Relaxed structures: Im-3m Fe(110) on P63/mmc Ru(0001)

9 cells of Fe(110) on 8 of Ru(0001), with [1-13] along [1-100]; the film is strained by +0.6% and −3.3% in the plane and +1.5% along its normal. The learned potential PET-MAD placed the film on the substrate, for up to three pairs of terminations. DFT then relaxed up to 6 Å on each side of the interface, with the rest of the substrate held and the rest of the film rigid, and the same atoms of each slab alone.

The interface (Fe54Ru48), relaxed in r2SCAN+rVV10:
102
Lattice="0 4.6751 0 -10.7966 0 0 0 0 36" pbc="T T F"
Ru -8.097 1.557 6.526
Ru -5.398 1.557 6.526
Ru -2.698 1.557 6.526
Ru 0.001 1.557 6.526
Ru -9.446 3.895 6.526
Ru -6.747 3.895 6.526
Ru -4.048 3.895 6.526
Ru -1.349 3.895 6.526
Ru -9.447 0.779 8.579
Ru -6.748 0.779 8.579
Ru -4.049 0.779 8.579
Ru -1.349 0.779 8.579
Ru -8.097 3.117 8.579
Ru -5.398 3.117 8.579
Ru -2.699 3.117 8.579
Ru 0 3.117 8.579
Ru -8.098 1.557 10.73
Ru -5.399 1.557 10.73
Ru -2.7 1.557 10.73
Ru -0.001 1.557 10.73
Ru -9.448 3.895 10.73
Ru -6.749 3.895 10.73
Ru -4.049 3.895 10.73
Ru -1.35 3.895 10.73
Ru -9.448 0.779 12.866
Ru -6.746 0.788 12.869
Ru -4.044 0.795 12.883
Ru -1.348 0.786 12.878
Ru -8.097 3.119 12.864
Ru -5.394 3.131 12.877
Ru -2.696 3.129 12.884
Ru -0.001 3.119 12.871
Ru -10.793 1.546 14.998
Ru -8.105 1.539 14.982
Ru -5.399 1.567 14.99
Ru -2.688 1.572 15
Ru -9.449 3.875 14.99
Ru -6.755 3.888 14.983
Ru -4.042 3.913 14.996
Ru -1.34 3.897 15.001
Ru -9.429 0.728 17.084
Ru -6.732 0.748 17.059
Ru -4.026 0.82 17.088
Ru -1.334 0.792 17.108
Ru -10.776 3.092 17.101
Ru -8.085 3.062 17.065
Ru -5.373 3.128 17.068
Ru -2.684 3.159 17.105
Fe -7.965 1.138 19.246
Fe -10.367 1.635 19.247
Fe -9.167 3.735 19.243
Fe -5.543 0.558 19.268
Fe -1.958 2.087 19.265
Fe -4.343 2.602 19.279
Fe -6.754 3.192 19.254
Fe -0.767 4.198 19.257
Fe -3.149 4.667 19.275
Fe -9.758 0.319 21.279
Fe -1.359 0.817 21.293
Fe -3.76 1.328 21.298
Fe -6.165 1.866 21.299
Fe -8.56 2.401 21.283
Fe -0.162 2.905 21.283
Fe -2.56 3.408 21.297
Fe -4.964 3.931 21.303
Fe -7.363 4.474 21.292
Fe -3.161 0.045 23.324
Fe -5.563 0.566 23.32
Fe -7.964 1.088 23.315
Fe -10.361 1.606 23.317
Fe -1.961 2.123 23.323
Fe -4.362 2.643 23.322
Fe -6.765 3.164 23.319
Fe -9.163 3.685 23.314
Fe -0.763 4.202 23.32
Fe -9.761 0.307 25.355
Fe -1.364 0.826 25.355
Fe -3.763 1.346 25.355
Fe -6.162 1.865 25.355
Fe -8.561 2.385 25.355
Fe -0.164 2.904 25.355
Fe -2.563 3.424 25.355
Fe -4.963 3.943 25.355
Fe -7.362 4.463 25.355
Fe -3.163 0.047 27.404
Fe -5.562 0.567 27.404
Fe -7.961 1.086 27.404
Fe -10.361 1.605 27.404
Fe -1.963 2.125 27.404
Fe -4.363 2.644 27.404
Fe -6.762 3.164 27.404
Fe -9.161 3.683 27.404
Fe -0.764 4.203 27.404
Fe -9.761 0.307 29.452
Fe -1.364 0.826 29.452
Fe -3.763 1.346 29.452
Fe -6.162 1.865 29.452
Fe -8.561 2.385 29.452
Fe -0.164 2.904 29.452
Fe -2.563 3.424 29.452
Fe -4.963 3.943 29.452
Fe -7.362 4.463 29.452

The strained slab of Im-3m Fe(110) alone (Fe54), relaxed in r2SCAN+rVV10:
54
Lattice="0 4.6751 0 -10.7966 0 0 0 0 24" pbc="T T F"
Fe -3.162 0.049 6.925
Fe -5.561 0.569 6.925
Fe -7.96 1.088 6.925
Fe -10.359 1.608 6.925
Fe -1.962 2.127 6.925
Fe -4.361 2.647 6.925
Fe -6.761 3.166 6.925
Fe -9.16 3.686 6.925
Fe -0.762 4.205 6.925
Fe -9.759 0.309 8.94
Fe -1.362 0.829 8.94
Fe -3.761 1.348 8.94
Fe -6.161 1.867 8.94
Fe -8.56 2.387 8.94
Fe -0.162 2.906 8.94
Fe -2.562 3.426 8.94
Fe -4.961 3.945 8.94
Fe -7.36 4.465 8.94
Fe -3.162 0.049 10.978
Fe -5.561 0.569 10.978
Fe -7.96 1.088 10.978
Fe -10.359 1.608 10.978
Fe -1.962 2.127 10.978
Fe -4.361 2.647 10.978
Fe -6.761 3.166 10.978
Fe -9.16 3.686 10.978
Fe -0.762 4.205 10.978
Fe -9.76 0.309 13.024
Fe -1.362 0.829 13.024
Fe -3.761 1.348 13.024
Fe -6.161 1.867 13.024
Fe -8.56 2.387 13.024
Fe -0.162 2.906 13.024
Fe -2.562 3.426 13.024
Fe -4.961 3.945 13.024
Fe -7.36 4.465 13.024
Fe -3.162 0.049 15.073
Fe -5.561 0.569 15.073
Fe -7.96 1.088 15.073
Fe -10.359 1.608 15.073
Fe -1.962 2.127 15.073
Fe -4.361 2.647 15.073
Fe -6.761 3.166 15.073
Fe -9.16 3.686 15.073
Fe -0.762 4.205 15.073
Fe -9.76 0.309 17.121
Fe -1.362 0.829 17.121
Fe -3.761 1.348 17.121
Fe -6.161 1.867 17.121
Fe -8.56 2.387 17.121
Fe -0.162 2.906 17.121
Fe -2.562 3.426 17.121
Fe -4.961 3.945 17.121
Fe -7.36 4.465 17.121
